Relaxed structures from a DFT study of these cases:
- an inhibitor layer of aniline (bound by aniline + OH* → C6H6N* + H2O) on amorphous InGaZnO4 with 6.9 OH per nm²
- a full inhibitor layer of aniline (bound by aniline + OH* → C6H6N* + H2O) on amorphous InGaZnO4 with 6.9 OH per nm²

They can include metastable forms and reference structures, such as a clean host or a free molecule. Learned potentials proposed many of the starting structures, and made any amorphous part.

A slab (Ga12H14In12O55Zn12), relaxed in r2SCAN+rVV10 with the first 49 atoms held:
105
Lattice="10.829 0 0 0.3179 10.7511 0 0 0 32.5" pbc="T T F"
H 6.159 1.301 6.038
H 9.985 6.903 6
O 6.706 1.677 6.732
H 1.831 8.44 6.737
O 10.09 6.826 6.95
O 8.868 9.608 7.05
H 6.772 5.285 7.134
O 2.513 8.651 7.381
H 3.297 10.146 7.561
Zn 3.717 7.121 7.902
Zn 6.086 3.032 8.03
O 6.423 4.947 7.963
O 2.601 5.678 8.016
In 7.698 0.346 8.124
Zn 0.766 6.134 8.088
Ga 9.493 8.29 8.071
O 3.888 10.652 8.162
O 5.386 7.717 8.442
O 4.489 2.702 9.114
O 0.259 7.92 9.051
O 1.716 3.176 9.243
Zn 1.709 9.127 9.236
Ga 4.83 9.322 9.173
O 7.258 2.042 9.269
In 2.622 1.39 9.402
H 9.552 5.044 9.396
O 10.501 5.272 9.447
O 6.345 10.305 9.376
O 8.415 7.617 9.45
In 3.377 4.463 9.578
In 6.727 6.307 9.645
O 9.246 10.389 9.787
O 0.994 0.127 9.881
O 3.435 8.629 10.243
In 5.629 1.426 10.6
O 8.09 4.944 10.619
O 4.987 5.459 10.582
Ga 10.218 0.599 10.681
O 9.913 2.411 10.734
Zn 8.079 2.971 10.749
In 10.23 7.105 10.838
In 7.68 9.351 10.783
In 0.573 3.853 10.89
O 3.678 0.929 11.12
O 2.184 5.177 11.183
Zn 4.381 7.154 11.381
O 6.287 7.765 11.385
O 6.467 2.804 11.964
Zn 2.419 8.977 11.968
O 0.566 8.504 11.879
O 6.588 0.078 11.972
O 1.537 2.359 12.116
O 10.401 5.538 12.213
Zn 5.675 4.576 12.29
Ga 8.679 4.978 12.436
O 8.771 8.32 12.433
O 9.962 0.343 12.521
Ga 2.891 1.192 12.862
O 3.293 7.317 12.901
Ga 7.125 7.545 13.086
Ga 10.279 9.336 13.079
O 8.908 3.296 13.19
O 7.185 5.717 13.214
In 2.299 5.431 13.278
O 3.042 10.109 13.326
In 10.751 2.176 13.442
In 6.528 1.256 13.599
O 4.257 4.611 13.655
O 4.441 1.655 13.881
Zn 4.093 8.61 14.146
O 5.995 8.492 14.171
O 1.632 1.34 14.453
O 0.959 4.067 14.527
Ga 4.73 3.248 14.76
O 1.324 6.592 14.836
O 10.81 9.623 14.823
O 6.595 2.938 15.007
Ga 8.396 3.346 14.993
O 7.408 0.037 15.076
Zn 1.893 10.297 15.186
H 1.864 7.274 15.292
O 9.73 2.101 15.433
O 8.367 7.913 15.412
O 9.111 4.921 15.542
Ga 7.014 9.169 15.556
Zn 9.217 0.301 15.726
Ga 0.196 5.355 15.747
O 2.919 8.693 15.737
In 1.502 2.568 16.089
Zn 10.27 8.408 16.217
O 3.616 3.193 16.27
Ga 8.452 6.382 16.471
H 3.408 8.773 16.564
H 3.702 3.953 16.857
O 10.273 6.673 16.937
O 1.408 0.684 17.012
O 6.021 9.013 17.073
O 0.959 4.285 17.185
O 9.955 10.028 17.341
H 0.626 0.438 17.526
O 7.039 6.098 17.518
H 6.56 6.932 17.627
H 6.01 9.806 17.615
H 0.487 4.334 18.02
H 9.319 9.954 18.056

A slab (C24Ga12H34In12N4O51Zn12), relaxed in r2SCAN+rVV10 with the first 49 atoms held:
149
Lattice="10.829 0 0 0.3179 10.7511 0 0 0 32.5" pbc="T T F"
H 6.159 1.301 6.038
H 9.985 6.903 6
O 6.706 1.677 6.732
H 1.831 8.44 6.737
O 10.09 6.826 6.95
O 8.868 9.608 7.05
H 6.772 5.285 7.134
O 2.513 8.651 7.381
H 3.297 10.146 7.561
Zn 3.717 7.121 7.902
Zn 6.086 3.032 8.03
O 6.423 4.947 7.963
O 2.601 5.678 8.016
In 7.698 0.346 8.124
Zn 0.766 6.134 8.088
Ga 9.493 8.29 8.071
O 3.888 10.652 8.162
O 5.386 7.717 8.442
O 4.489 2.702 9.114
O 0.259 7.92 9.051
O 1.716 3.176 9.243
Zn 1.709 9.127 9.236
Ga 4.83 9.322 9.173
O 7.258 2.042 9.269
In 2.622 1.39 9.402
H 9.552 5.044 9.396
O 10.501 5.272 9.447
O 6.345 10.305 9.376
O 8.415 7.617 9.45
In 3.377 4.463 9.578
In 6.727 6.307 9.645
O 9.246 10.389 9.787
O 0.994 0.127 9.881
O 3.435 8.629 10.243
In 5.629 1.426 10.6
O 8.09 4.944 10.619
O 4.987 5.459 10.582
Ga 10.218 0.599 10.681
O 9.913 2.411 10.734
Zn 8.079 2.971 10.749
In 10.23 7.105 10.838
In 7.68 9.351 10.783
In 0.573 3.853 10.89
O 3.678 0.929 11.12
O 2.184 5.177 11.183
Zn 4.381 7.154 11.381
O 6.287 7.765 11.385
O 6.467 2.804 11.964
Zn 2.419 8.977 11.968
O 0.565 8.5 11.886
O 6.564 0.067 11.983
O 1.537 2.36 12.131
O 10.408 5.535 12.208
Zn 5.679 4.575 12.295
Ga 8.687 4.98 12.443
O 9.96 0.324 12.515
O 8.763 8.311 12.457
Ga 2.901 1.217 12.863
O 3.306 7.327 12.904
Ga 7.111 7.541 13.073
Ga 10.279 9.323 13.103
O 8.907 3.284 13.161
O 7.18 5.716 13.206
In 2.317 5.43 13.266
O 3.065 10.13 13.295
In 10.733 2.147 13.445
In 6.532 1.269 13.602
O 4.282 4.639 13.692
O 4.434 1.697 13.916
Zn 4.127 8.642 14.106
O 6.019 8.437 14.225
O 1.581 1.306 14.469
O 1.047 4.057 14.514
Ga 4.769 3.292 14.812
O 1.329 6.589 14.805
O 10.812 9.577 14.84
O 6.63 2.943 15.009
Ga 8.425 3.367 14.98
O 7.422 0.022 15.057
Zn 1.872 10.25 15.1
H 1.831 7.276 15.275
O 9.706 2.086 15.403
O 9.149 5.001 15.358
Ga 6.96 9.216 15.631
Ga 0.212 5.327 15.708
O 8.32 7.976 15.68
O 3.004 8.781 15.738
Zn 9.183 0.301 15.83
H 3.864 5.829 16.045
In 1.624 2.576 16.072
Zn 10.263 8.469 16.392
H 3.625 9.126 16.398
N 3.808 3.166 16.498
Ga 8.528 6.34 16.502
O 10.338 6.645 16.917
H 4.19 2.345 16.978
N 5.684 9.325 17.016
O 1.568 0.717 17.079
H 6.568 0.963 17.131
O 0.608 4.075 17.148
C 3.601 5.553 17.063
H 5.363 8.418 17.337
C 3.629 4.215 17.452
H 6.258 6.229 17.532
N 10.131 10.114 17.473
N 7.161 5.784 17.613
H 3.067 7.543 17.617
H 11.034 10.591 17.573
H 2.192 0.545 17.795
H 0.984 4.467 17.945
C 5.916 0.75 17.974
C 3.165 6.523 17.963
C 5.539 10.28 18.013
H 9.312 4.406 18.372
H 8.404 8.282 18.386
C 9.452 10.131 18.716
C 3.282 3.88 18.764
C 7.368 5.216 18.86
C 5.834 1.644 19.033
H 6.422 2.555 19.006
H 3.304 2.84 19.069
C 8.551 4.514 19.14
H 4.122 9.117 19.147
C 8.566 9.112 19.065
C 4.678 10.049 19.101
C 2.793 6.186 19.258
H 10.021 1.226 19.357
C 9.345 0.42 19.627
C 2.873 4.856 19.661
H 5.483 5.86 19.67
C 6.402 5.319 19.871
H 2.431 6.946 19.939
C 4.269 0.21 20.145
C 5.023 1.377 20.133
C 7.894 9.134 20.28
C 8.758 3.96 20.394
H 7.214 8.326 20.523
H 9.686 3.435 20.589
H 2.597 4.571 20.669
C 8.684 0.432 20.846
H 4.985 2.076 20.959
H 3.939 10.74 20.985
C 6.615 4.746 21.116
C 8.11 10.17 21.18
C 7.796 4.066 21.394
H 8.85 1.252 21.535
H 5.851 4.844 21.88
H 7.585 10.194 22.126
H 7.963 3.63 22.371
